Relaxed structures from a DFT study of these cases:
- MoO2Cl2 adsorbed on a full inhibitor layer of C6H6 (bound by C6H6 → C6H5* + ½ H2; 2.6 per nm²) on bare Mo(110)
- the reaction MoO2Cl2 → MoO2Cl* + Cl* at a full inhibitor layer of C6H6 (bound by C6H6 → C6H5* + ½ H2; 2.6 per nm²) on bare Mo(110)
- the reaction MoO2Cl2 → MoO2Cl2* (between the inhibitors) at a full inhibitor layer of C6H6 (bound by C6H6 → C6H5* + ½ H2; 2.6 per nm²) on bare Mo(110)
- MoO2Cl2 adsorbed on a full inhibitor layer of C6H6 (bound by C6H6 → C6H5* + ½ H2; 2.6 per nm²), less one molecule per cell, on bare Mo(110)
- the reaction MoO2Cl2 → MoO2Cl* + Cl* at a full inhibitor layer of C6H6 (bound by C6H6 → C6H5* + ½ H2; 2.6 per nm²), less one molecule per cell, on bare Mo(110)

They can include metastable forms and reference structures, such as a clean host or a free molecule. Learned potentials proposed many of the starting structures, and made any amorphous part.

A slab (C24Cl2H20Mo89O2), relaxed in r2SCAN+rVV10 with the first 44 atoms held:
137
Lattice="12.9631 0 0 -6.1003 11.8623 0 0 0 27.5" pbc="T T F"
Mo 6.482 0 6
Mo 9.15 0.539 6
Mo 11.819 1.078 6
Mo 1.525 1.618 6
Mo 4.194 2.157 6
Mo 6.863 2.696 6
Mo 9.532 3.235 6
Mo -0.762 3.774 6
Mo 1.906 4.314 6
Mo 4.575 4.853 6
Mo 7.244 5.392 6
Mo -3.05 5.931 6
Mo -0.381 6.47 6
Mo 2.288 7.01 6
Mo 4.957 7.549 6
Mo 7.625 8.088 6
Mo -2.669 8.627 6
Mo 0 9.166 6
Mo 2.669 9.706 6
Mo 5.338 10.245 6
Mo -4.957 10.784 6
Mo -2.288 11.323 6
Mo 0 0 8.223
Mo 2.669 0.539 8.223
Mo 5.338 1.078 8.223
Mo 8.007 1.618 8.223
Mo 10.676 2.157 8.223
Mo 0.381 2.696 8.223
Mo 3.05 3.235 8.223
Mo 5.719 3.774 8.223
Mo 8.388 4.314 8.223
Mo -1.906 4.853 8.223
Mo 0.763 5.392 8.223
Mo 3.431 5.931 8.223
Mo 6.1 6.47 8.223
Mo 8.769 7.01 8.223
Mo -1.525 7.549 8.223
Mo 1.144 8.088 8.223
Mo 3.813 8.627 8.223
Mo 6.482 9.166 8.223
Mo -3.813 9.706 8.223
Mo -1.144 10.245 8.223
Mo 1.525 10.784 8.223
Mo 4.194 11.323 8.223
Mo 11.807 1.094 10.449
Mo 6.847 2.716 10.435
Mo 7.254 5.409 10.447
Mo -0.362 6.432 10.443
Mo 2.287 7.027 10.445
Mo -2.687 8.625 10.418
Mo 2.667 9.735 10.401
Mo -2.265 11.292 10.443
Mo 6.483 0.038 10.477
Mo 9.157 0.562 10.526
Mo 1.515 1.608 10.461
Mo 4.166 2.163 10.456
Mo 9.524 3.27 10.468
Mo -0.778 3.756 10.464
Mo 1.925 4.316 10.466
Mo 4.6 4.85 10.465
Mo -3.042 5.967 10.473
Mo 4.932 7.544 10.463
Mo 7.583 8.087 10.469
Mo 0.02 9.173 10.469
Mo 5.336 10.238 10.45
Mo -4.941 10.78 10.464
Mo 5.411 1.035 12.637
Mo 0.403 2.666 12.585
Mo 3.08 3.233 12.643
Mo 5.708 3.791 12.564
Mo 8.43 4.298 12.579
Mo 0.751 5.376 12.61
Mo -1.482 7.625 12.612
Mo 1.141 8.061 12.579
Mo 3.824 8.618 12.607
Mo 6.51 9.157 12.61
Mo -1.153 10.266 12.594
Mo 4.153 11.306 12.606
Mo 6.812 11.823 12.573
Mo 2.796 0.587 12.684
Mo 8.011 1.761 12.711
Mo 3.395 5.877 12.663
Mo 8.786 7.084 12.654
Mo -3.842 9.756 12.654
Mo -1.882 4.798 12.773
Mo 6.172 6.458 12.788
Mo 1.613 10.634 12.757
Mo 10.704 2.177 12.862
C 0.009 11.479 14.145
C 0.637 1.34 14.325
C -2.885 6.828 14.291
C 4.272 7.346 14.258
C 6.685 0.976 14.53
H 5.983 11.604 14.491
C 2.063 1.617 14.599
O 10.964 1.746 14.673
C 5.73 5.051 14.687
C -0.499 5.441 14.679
C 10.014 5.424 14.729
C -0.445 6.928 14.684
C 5.656 7.485 14.735
C 2.67 11.518 14.672
C 0.176 0.026 14.78
C 8.117 0.974 14.77
C 4.246 4.94 14.768
C 3.529 6.181 14.788
C -1.717 7.601 14.75
C 0.559 10.321 14.814
C -5.024 10.727 14.753
C -3.6 11.037 14.757
C 2.947 0.543 14.916
H 2.306 2.606 15.001
H 6.292 4.16 14.986
C -1.731 4.78 15.033
H 0.394 4.914 15.036
C 6.372 6.302 15.039
C 1.943 10.337 15.05
H 3.725 11.493 14.972
H 9.084 4.986 15.103
H 6.008 8.456 15.092
H -0.037 9.474 15.136
H 6.111 1.618 15.206
H 0.412 7.383 15.185
H -2.93 10.292 15.178
H 3.845 4.096 15.327
H -1.846 8.504 15.336
H 7.626 9.853 15.318
H 3.902 0.729 15.387
H 2.629 6.303 15.379
H 8.539 1.681 15.483
H 7.335 6.323 15.535
H 2.464 9.489 15.481
H -1.727 3.845 15.569
Mo 12.126 1.415 16.188
O 0.365 2.385 16.845
Cl 5.767 11.294 17.412
Cl 10.297 2.282 17.455

A slab (C24Cl2H20Mo89O2), relaxed in r2SCAN+rVV10 with the first 44 atoms held:
137
Lattice="12.9631 0 0 -6.1003 11.8623 0 0 0 27.5" pbc="T T F"
Mo 6.482 0 6
Mo 9.15 0.539 6
Mo 11.819 1.078 6
Mo 1.525 1.618 6
Mo 4.194 2.157 6
Mo 6.863 2.696 6
Mo 9.532 3.235 6
Mo -0.762 3.774 6
Mo 1.906 4.314 6
Mo 4.575 4.853 6
Mo 7.244 5.392 6
Mo -3.05 5.931 6
Mo -0.381 6.47 6
Mo 2.288 7.01 6
Mo 4.957 7.549 6
Mo 7.625 8.088 6
Mo -2.669 8.627 6
Mo 0 9.166 6
Mo 2.669 9.706 6
Mo 5.338 10.245 6
Mo -4.957 10.784 6
Mo -2.288 11.323 6
Mo 0 0 8.223
Mo 2.669 0.539 8.223
Mo 5.338 1.078 8.223
Mo 8.007 1.618 8.223
Mo 10.676 2.157 8.223
Mo 0.381 2.696 8.223
Mo 3.05 3.235 8.223
Mo 5.719 3.774 8.223
Mo 8.388 4.314 8.223
Mo -1.906 4.853 8.223
Mo 0.763 5.392 8.223
Mo 3.431 5.931 8.223
Mo 6.1 6.47 8.223
Mo 8.769 7.01 8.223
Mo -1.525 7.549 8.223
Mo 1.144 8.088 8.223
Mo 3.813 8.627 8.223
Mo 6.482 9.166 8.223
Mo -3.813 9.706 8.223
Mo -1.144 10.245 8.223
Mo 1.525 10.784 8.223
Mo 4.194 11.323 8.223
Mo 11.809 1.095 10.448
Mo 6.846 2.716 10.435
Mo 7.254 5.409 10.447
Mo -0.362 6.433 10.443
Mo 2.288 7.028 10.444
Mo -2.688 8.625 10.419
Mo 2.667 9.735 10.399
Mo -2.265 11.294 10.443
Mo 6.482 0.038 10.476
Mo 9.156 0.561 10.525
Mo 1.516 1.607 10.461
Mo 4.165 2.162 10.458
Mo 9.523 3.27 10.467
Mo -0.777 3.757 10.462
Mo 1.925 4.316 10.467
Mo 4.6 4.851 10.465
Mo -3.042 5.967 10.473
Mo 4.932 7.543 10.462
Mo 7.583 8.086 10.469
Mo 0.019 9.173 10.469
Mo 5.337 10.238 10.452
Mo -4.938 10.779 10.462
Mo 5.412 1.034 12.639
Mo 0.402 2.667 12.588
Mo 3.081 3.234 12.644
Mo 5.71 3.791 12.565
Mo 8.429 4.3 12.579
Mo 0.753 5.376 12.608
Mo -1.482 7.625 12.614
Mo 1.142 8.062 12.579
Mo 3.824 8.62 12.604
Mo 6.512 9.159 12.611
Mo -3.836 9.753 12.647
Mo -1.153 10.266 12.593
Mo 4.153 11.306 12.604
Mo 6.817 11.819 12.574
Mo 2.795 0.584 12.693
Mo 8.01 1.762 12.709
Mo 3.396 5.879 12.665
Mo 8.787 7.082 12.657
Mo -1.88 4.797 12.77
Mo 6.17 6.459 12.789
Mo 1.614 10.635 12.754
Mo 10.706 2.179 12.855
C 0.01 11.478 14.145
C 0.636 1.347 14.323
C -2.889 6.832 14.297
C 4.277 7.356 14.256
C 6.687 0.973 14.53
H 5.968 11.624 14.483
C 2.059 1.615 14.612
O 10.955 1.749 14.668
C 5.721 5.056 14.69
C -0.5 5.447 14.676
C 10.014 5.426 14.727
C -0.45 6.933 14.688
C 5.66 7.49 14.735
C -5.048 10.732 14.742
C 2.672 11.513 14.67
C 0.161 0.036 14.778
C 8.12 0.969 14.764
C 4.237 4.954 14.779
C 3.528 6.198 14.79
C -1.722 7.604 14.755
C 0.559 10.318 14.812
C -3.62 11.034 14.753
C 2.935 0.535 14.927
H 2.308 2.602 15.014
H 6.279 4.163 14.987
C -1.73 4.781 15.028
H 0.396 4.921 15.026
C 6.371 6.304 15.04
C 1.944 10.332 15.047
H 3.726 11.487 14.97
H 9.084 4.985 15.1
H 6.013 8.461 15.092
H -0.037 9.471 15.132
H 6.119 1.614 15.212
H 0.409 7.388 15.187
H -2.956 10.28 15.166
H 3.832 4.113 15.338
H -1.848 8.514 15.329
H 7.596 9.858 15.303
H 3.892 0.711 15.398
H 2.625 6.333 15.373
H 8.543 1.678 15.473
H 7.335 6.321 15.534
H 2.465 9.483 15.477
H -1.722 3.843 15.561
Mo 12.096 1.406 16.194
O 0.331 2.371 16.865
Cl 10.252 2.26 17.447
Cl 5.709 11.264 17.379

A slab (C24Cl2H20Mo89O2), relaxed in r2SCAN+rVV10 with the first 44 atoms held:
137
Lattice="12.9631 0 0 -6.1003 11.8623 0 0 0 27.5" pbc="T T F"
Mo 6.482 0 6
Mo 9.15 0.539 6
Mo 11.819 1.078 6
Mo 1.525 1.618 6
Mo 4.194 2.157 6
Mo 6.863 2.696 6
Mo 9.532 3.235 6
Mo -0.762 3.774 6
Mo 1.906 4.314 6
Mo 4.575 4.853 6
Mo 7.244 5.392 6
Mo -3.05 5.931 6
Mo -0.381 6.47 6
Mo 2.288 7.01 6
Mo 4.957 7.549 6
Mo 7.625 8.088 6
Mo -2.669 8.627 6
Mo 0 9.166 6
Mo 2.669 9.706 6
Mo 5.338 10.245 6
Mo -4.957 10.784 6
Mo -2.288 11.323 6
Mo 0 0 8.223
Mo 2.669 0.539 8.223
Mo 5.338 1.078 8.223
Mo 8.007 1.618 8.223
Mo 10.676 2.157 8.223
Mo 0.381 2.696 8.223
Mo 3.05 3.235 8.223
Mo 5.719 3.774 8.223
Mo 8.388 4.314 8.223
Mo -1.906 4.853 8.223
Mo 0.763 5.392 8.223
Mo 3.431 5.931 8.223
Mo 6.1 6.47 8.223
Mo 8.769 7.01 8.223
Mo -1.525 7.549 8.223
Mo 1.144 8.088 8.223
Mo 3.813 8.627 8.223
Mo 6.482 9.166 8.223
Mo -3.813 9.706 8.223
Mo -1.144 10.245 8.223
Mo 1.525 10.784 8.223
Mo 4.194 11.323 8.223
Mo 6.849 2.703 10.424
Mo -0.743 3.772 10.427
Mo 1.938 4.316 10.439
Mo 2.288 7.029 10.433
Mo -2.671 8.624 10.412
Mo 2.676 9.721 10.402
Mo 6.475 0.028 10.482
Mo 9.138 0.528 10.513
Mo 11.797 1.076 10.463
Mo 1.505 1.605 10.462
Mo 4.17 2.147 10.46
Mo 9.533 3.258 10.458
Mo 4.617 4.853 10.451
Mo 7.254 5.401 10.451
Mo -3.05 5.959 10.457
Mo -0.363 6.434 10.45
Mo 4.95 7.547 10.474
Mo 7.587 8.11 10.473
Mo 0.013 9.181 10.469
Mo 5.34 10.261 10.491
Mo -4.958 10.821 10.476
Mo -2.298 11.299 10.501
Mo 0.455 2.767 12.505
Mo 5.408 1.043 12.639
Mo 10.722 2.173 12.623
Mo 3.077 3.239 12.605
Mo 5.695 3.791 12.564
Mo 8.431 4.25 12.58
Mo 0.767 5.411 12.635
Mo 3.396 5.892 12.622
Mo 8.8 7.015 12.635
Mo -1.481 7.566 12.622
Mo 1.144 8.051 12.566
Mo 3.844 8.58 12.626
Mo 6.524 9.181 12.614
Mo -1.194 10.294 12.637
Mo 4.127 11.283 12.642
Mo 2.666 0.645 12.734
Mo 7.99 1.741 12.699
Mo -1.854 4.736 12.735
Mo -3.798 9.649 12.707
Mo 12.929 0.035 12.78
Mo 6.19 6.439 12.839
Mo 1.63 10.598 12.754
O 11.242 0.73 13.965
C 0.094 11.402 14.085
C -2.822 6.507 14.206
C 4.251 7.253 14.267
C 6.71 0.909 14.498
C 4.181 4.809 14.644
C 8.145 0.903 14.738
C 5.677 4.925 14.662
C -0.467 5.125 14.661
C 10.035 5.117 14.652
C 3.474 6.068 14.732
C -0.407 6.607 14.724
C -1.673 7.277 14.739
C -5.029 10.342 14.656
C -2.596 10.314 14.744
C 2.689 11.444 14.735
C 5.6 7.354 14.848
C 0.594 10.235 14.791
C -5.016 11.832 14.751
C -3.835 9.61 14.906
C 2.341 0.61 15.009
H 6.227 4.026 14.959
C -1.721 4.444 14.96
H 0.402 4.577 15.034
H 9.074 4.676 14.96
H 7.021 9.855 14.994
C -2.578 11.755 14.954
C 6.295 6.158 15.108
H 0.008 9.37 15.088
H -1.729 9.793 15.116
C 1.962 10.26 15.068
H 3.705 11.409 15.109
H 6.136 1.519 15.206
H 3.742 3.947 15.159
H 0.413 7.053 15.29
H 5.935 8.296 15.274
H -3.879 8.621 15.341
H 4.418 0.336 15.36
H 2.344 1.622 15.384
H 8.557 1.631 15.434
H 2.609 6.179 15.378
H -1.718 3.509 15.505
H -1.836 8.072 15.457
H 2.481 9.41 15.497
H 7.241 6.143 15.638
Mo 12.209 0.597 15.669
O 5.831 10.998 16.425
Cl 0.522 2.325 16.661
Cl 10.434 1.746 16.875

A slab (C24H20Mo88), relaxed in r2SCAN+rVV10 with the first 44 atoms held:
132
Lattice="12.9631 0 0 -6.1003 11.8623 0 0 0 22.5" pbc="T T F"
Mo 6.482 0 6
Mo 9.15 0.539 6
Mo 11.819 1.078 6
Mo 1.525 1.618 6
Mo 4.194 2.157 6
Mo 6.863 2.696 6
Mo 9.532 3.235 6
Mo -0.762 3.774 6
Mo 1.906 4.314 6
Mo 4.575 4.853 6
Mo 7.244 5.392 6
Mo -3.05 5.931 6
Mo -0.381 6.47 6
Mo 2.288 7.01 6
Mo 4.957 7.549 6
Mo 7.625 8.088 6
Mo -2.669 8.627 6
Mo 0 9.166 6
Mo 2.669 9.706 6
Mo 5.338 10.245 6
Mo -4.957 10.784 6
Mo -2.288 11.323 6
Mo 0 0 8.223
Mo 2.669 0.539 8.223
Mo 5.338 1.078 8.223
Mo 8.007 1.618 8.223
Mo 10.676 2.157 8.223
Mo 0.381 2.696 8.223
Mo 3.05 3.235 8.223
Mo 5.719 3.774 8.223
Mo 8.388 4.314 8.223
Mo -1.906 4.853 8.223
Mo 0.763 5.392 8.223
Mo 3.431 5.931 8.223
Mo 6.1 6.47 8.223
Mo 8.769 7.01 8.223
Mo -1.525 7.549 8.223
Mo 1.144 8.088 8.223
Mo 3.813 8.627 8.223
Mo 6.482 9.166 8.223
Mo -3.813 9.706 8.223
Mo -1.144 10.245 8.223
Mo 1.525 10.784 8.223
Mo 4.194 11.323 8.223
Mo 11.786 1.088 10.406
Mo 6.846 2.707 10.43
Mo -0.73 3.776 10.443
Mo 7.261 5.401 10.449
Mo 2.288 7.03 10.443
Mo -2.669 8.622 10.418
Mo 2.667 9.729 10.411
Mo 6.474 0.037 10.496
Mo 9.122 0.526 10.486
Mo 1.506 1.606 10.471
Mo 4.166 2.15 10.474
Mo 9.54 3.254 10.476
Mo 1.937 4.311 10.469
Mo 4.614 4.855 10.461
Mo -3.045 5.965 10.459
Mo -0.359 6.432 10.456
Mo 4.949 7.546 10.478
Mo 7.576 8.101 10.454
Mo 0.011 9.177 10.487
Mo 5.327 10.243 10.458
Mo -4.942 10.802 10.479
Mo -2.271 11.307 10.467
Mo 10.701 2.149 12.545
Mo 0.412 2.662 12.567
Mo 3.079 3.227 12.618
Mo 5.715 3.797 12.567
Mo 8.441 4.263 12.587
Mo 0.779 5.369 12.628
Mo 8.788 7.046 12.633
Mo 1.127 8.056 12.578
Mo 3.834 8.617 12.613
Mo -3.794 9.675 12.61
Mo -1.176 10.288 12.639
Mo 4.14 11.36 12.619
Mo 6.733 11.859 12.611
Mo 5.444 1.045 12.658
Mo 8.022 1.754 12.74
Mo -1.847 4.776 12.747
Mo 3.396 5.897 12.656
Mo -1.481 7.578 12.65
Mo 6.487 9.252 12.684
Mo 2.711 0.604 12.777
Mo 6.201 6.465 12.799
Mo 1.616 10.631 12.77
C 0.071 11.483 14.172
C 0.917 0.538 14.258
C -2.901 6.564 14.26
C 4.278 7.35 14.272
C 6.737 0.98 14.561
C -5.541 10.942 14.592
C 4.224 4.923 14.718
C 5.713 5.028 14.678
C -0.514 5.243 14.675
C 9.998 5.152 14.655
C -3.074 10.75 14.695
C 2.724 11.521 14.658
C 8.181 0.985 14.795
C 3.52 6.178 14.774
C -0.505 6.726 14.796
C -1.782 7.361 14.796
C 5.661 7.465 14.758
C -4.37 10.081 14.764
C 0.617 10.32 14.842
C 2.047 1.146 14.905
H 9.041 4.682 14.935
H 3.806 11.5 14.892
C 3.165 0.303 15.033
H 6.265 4.128 14.967
C -1.74 4.499 14.967
H 0.398 4.731 15
H -2.217 10.162 15.018
C 6.361 6.269 15.051
H 6.044 8.429 15.105
C 2.008 10.334 15.054
H 6.165 1.615 15.246
H 3.801 4.062 15.242
H 0.028 9.459 15.15
H 2.055 2.157 15.303
H 0.321 7.183 15.34
H 6.628 10.812 15.331
H -1.696 3.523 15.438
H 2.625 6.302 15.373
H -1.968 8.251 15.387
H -4.451 9.193 15.389
H 4.073 0.626 15.527
H 7.334 6.271 15.529
H 2.536 9.474 15.451
H 8.567 1.657 15.56

A slab (C24Cl2H20Mo89O2), relaxed in r2SCAN+rVV10 with the first 44 atoms held:
137
Lattice="12.9631 0 0 -6.1003 11.8623 0 0 0 27.5" pbc="T T F"
Mo 6.482 0 6
Mo 9.15 0.539 6
Mo 11.819 1.078 6
Mo 1.525 1.618 6
Mo 4.194 2.157 6
Mo 6.863 2.696 6
Mo 9.532 3.235 6
Mo -0.762 3.774 6
Mo 1.906 4.314 6
Mo 4.575 4.853 6
Mo 7.244 5.392 6
Mo -3.05 5.931 6
Mo -0.381 6.47 6
Mo 2.288 7.01 6
Mo 4.957 7.549 6
Mo 7.625 8.088 6
Mo -2.669 8.627 6
Mo 0 9.166 6
Mo 2.669 9.706 6
Mo 5.338 10.245 6
Mo -4.957 10.784 6
Mo -2.288 11.323 6
Mo 0 0 8.223
Mo 2.669 0.539 8.223
Mo 5.338 1.078 8.223
Mo 8.007 1.618 8.223
Mo 10.676 2.157 8.223
Mo 0.381 2.696 8.223
Mo 3.05 3.235 8.223
Mo 5.719 3.774 8.223
Mo 8.388 4.314 8.223
Mo -1.906 4.853 8.223
Mo 0.763 5.392 8.223
Mo 3.431 5.931 8.223
Mo 6.1 6.47 8.223
Mo 8.769 7.01 8.223
Mo -1.525 7.549 8.223
Mo 1.144 8.088 8.223
Mo 3.813 8.627 8.223
Mo 6.482 9.166 8.223
Mo -3.813 9.706 8.223
Mo -1.144 10.245 8.223
Mo 1.525 10.784 8.223
Mo 4.194 11.323 8.223
Mo 11.807 1.081 10.448
Mo 6.84 2.708 10.431
Mo 9.524 3.243 10.429
Mo -0.739 3.771 10.419
Mo 7.252 5.403 10.448
Mo -3.053 5.946 10.442
Mo -0.388 6.47 10.448
Mo 2.282 7.022 10.443
Mo -2.651 8.614 10.434
Mo 2.68 9.726 10.399
Mo 6.475 0.025 10.483
Mo 9.131 0.528 10.51
Mo 1.521 1.6 10.468
Mo 4.18 2.151 10.451
Mo 1.914 4.321 10.461
Mo 4.605 4.849 10.46
Mo 4.958 7.556 10.463
Mo 7.588 8.119 10.464
Mo 0.02 9.178 10.471
Mo 5.341 10.265 10.489
Mo -4.945 10.817 10.471
Mo -2.291 11.297 10.509
Mo 0.388 2.743 12.53
Mo 10.715 2.2 12.587
Mo 5.669 3.808 12.589
Mo 8.423 4.242 12.604
Mo -1.936 4.8 12.587
Mo 0.81 5.392 12.62
Mo 3.464 5.933 12.604
Mo 8.823 7.034 12.627
Mo -1.475 7.513 12.619
Mo 1.141 8.021 12.562
Mo 3.842 8.595 12.617
Mo 6.53 9.179 12.609
Mo -1.184 10.275 12.645
Mo 4.133 11.301 12.634
Mo 2.716 0.643 12.706
Mo 5.413 1.046 12.653
Mo 7.99 1.745 12.717
Mo 3.081 3.246 12.66
Mo -3.773 9.631 12.721
Mo 12.941 0.025 12.78
Mo 6.21 6.462 12.83
Mo 1.631 10.61 12.754
O 11.217 0.801 13.975
C 0.082 11.431 14.11
C -2.836 6.387 14.211
C 4.292 7.27 14.249
C 6.718 0.93 14.532
H 8.754 4.629 14.532
C 9.851 4.97 14.485
Cl 1.252 3.795 14.585
C -5.071 10.202 14.634
C 4.298 4.853 14.719
C 5.78 4.986 14.695
C 3.555 6.079 14.742
C 2.679 11.441 14.694
C 8.159 0.917 14.775
C 5.639 7.414 14.827
C -2.64 10.318 14.769
C 0.579 10.25 14.793
C -5.156 11.668 14.818
C -3.838 9.539 14.912
H 7.007 9.653 14.945
C 2.161 0.54 15.042
H 6.347 4.103 15.002
C 1.951 10.257 15.048
H 3.702 11.354 15.038
C -2.713 11.765 14.967
C 6.375 6.245 15.098
C -1.851 7.02 15.052
H -1.779 8.101 15.07
H -0.005 9.382 15.086
H 6.142 1.545 15.232
H 3.891 3.989 15.24
H -1.753 9.864 15.188
H 4.268 0.408 15.334
H 2.644 6.176 15.322
H 5.913 8.361 15.276
H 2.1 1.552 15.414
C 10.667 4.281 15.431
H -3.829 8.56 15.369
H 8.543 1.602 15.532
H 2.471 9.405 15.475
Mo 12.106 0.289 15.597
H 10.446 3.238 15.647
H 7.322 6.269 15.625
C -1.13 6.312 16.01
C -1.327 4.943 16.173
O 5.432 10.737 16.327
H -0.428 6.838 16.648
H -0.751 4.387 16.898
Cl -0.208 1.787 17.214

A slab (C18Cl2H15Mo89O2), relaxed in r2SCAN+rVV10 with the first 44 atoms held:
126
Lattice="12.9631 0 0 -6.1003 11.8623 0 0 0 22.5" pbc="T T F"
Mo 6.482 0 6
Mo 9.15 0.539 6
Mo 11.819 1.078 6
Mo 1.525 1.618 6
Mo 4.194 2.157 6
Mo 6.863 2.696 6
Mo 9.532 3.235 6
Mo -0.762 3.774 6
Mo 1.906 4.314 6
Mo 4.575 4.853 6
Mo 7.244 5.392 6
Mo -3.05 5.931 6
Mo -0.381 6.47 6
Mo 2.288 7.01 6
Mo 4.957 7.549 6
Mo 7.625 8.088 6
Mo -2.669 8.627 6
Mo 0 9.166 6
Mo 2.669 9.706 6
Mo 5.338 10.245 6
Mo -4.957 10.784 6
Mo -2.288 11.323 6
Mo 0 0 8.223
Mo 2.669 0.539 8.223
Mo 5.338 1.078 8.223
Mo 8.007 1.618 8.223
Mo 10.676 2.157 8.223
Mo 0.381 2.696 8.223
Mo 3.05 3.235 8.223
Mo 5.719 3.774 8.223
Mo 8.388 4.314 8.223
Mo -1.906 4.853 8.223
Mo 0.763 5.392 8.223
Mo 3.431 5.931 8.223
Mo 6.1 6.47 8.223
Mo 8.769 7.01 8.223
Mo -1.525 7.549 8.223
Mo 1.144 8.088 8.223
Mo 3.813 8.627 8.223
Mo 6.482 9.166 8.223
Mo -3.813 9.706 8.223
Mo -1.144 10.245 8.223
Mo 1.525 10.784 8.223
Mo 4.194 11.323 8.223
Mo 4.198 2.174 10.447
Mo 6.853 2.704 10.442
Mo -0.755 3.792 10.407
Mo 2.285 7.03 10.439
Mo 7.575 8.093 10.448
Mo -2.699 8.614 10.427
Mo 2.668 9.737 10.412
Mo -2.272 11.306 10.436
Mo 6.488 0.036 10.495
Mo 9.13 0.524 10.505
Mo 11.817 1.076 10.463
Mo 1.525 1.603 10.461
Mo 9.554 3.239 10.496
Mo 1.924 4.332 10.454
Mo 4.595 4.851 10.47
Mo 7.264 5.384 10.451
Mo -3.05 5.97 10.468
Mo -0.374 6.448 10.457
Mo 4.933 7.54 10.458
Mo 0.01 9.175 10.474
Mo 5.329 10.261 10.477
Mo -4.955 10.762 10.452
Mo 2.7 0.534 12.511
Mo 10.742 2.15 12.583
Mo 0.449 2.667 12.602
Mo 5.766 3.82 12.572
Mo 8.455 4.259 12.603
Mo 0.791 5.389 12.619
Mo 8.77 7.075 12.643
Mo 1.132 8.069 12.582
Mo 3.796 8.61 12.599
Mo 6.45 9.117 12.59
Mo -3.843 9.736 12.647
Mo -1.186 10.267 12.591
Mo 4.169 11.347 12.648
Mo 5.36 1.071 12.705
Mo 3.091 3.234 12.722
Mo -1.836 4.788 12.732
Mo 3.398 5.857 12.679
Mo -1.491 7.601 12.657
Mo 7.983 1.731 12.756
Mo 6.176 6.437 12.763
Mo 1.59 10.647 12.755
Mo 6.793 11.819 12.779
O 3.538 1.699 14.036
O -4.453 11.297 13.952
C 0.009 11.477 14.159
C -2.93 6.618 14.273
C 4.254 7.402 14.28
Mo 1.495 1.456 14.547
C 6.684 0.968 14.575
C 10.002 5.194 14.644
C 5.718 5.1 14.715
C -0.524 5.338 14.654
C 5.662 7.537 14.681
C 2.668 11.508 14.669
C 8.124 0.969 14.818
C 4.24 5.004 14.815
C 3.53 6.239 14.817
C -0.551 6.815 14.81
C -1.832 7.425 14.819
C 0.547 10.308 14.818
H 9.055 4.712 14.94
H 6.274 4.211 15.026
C -1.722 4.568 14.958
H 0.399 4.833 14.97
C 6.377 6.356 15.011
H 6.059 8.52 14.978
C 1.934 10.32 15.043
H 3.731 11.474 14.952
H -0.054 9.461 15.131
Cl 12.26 0.573 15.243
H 6.091 1.583 15.257
H 3.811 4.141 15.323
H 2.587 6.342 15.342
H 0.283 7.279 15.336
H -2.027 8.367 15.32
H -1.644 3.593 15.427
H 7.355 6.385 15.475
H 2.455 9.463 15.456
H 8.511 1.634 15.588
Cl 1.587 3.035 16.29
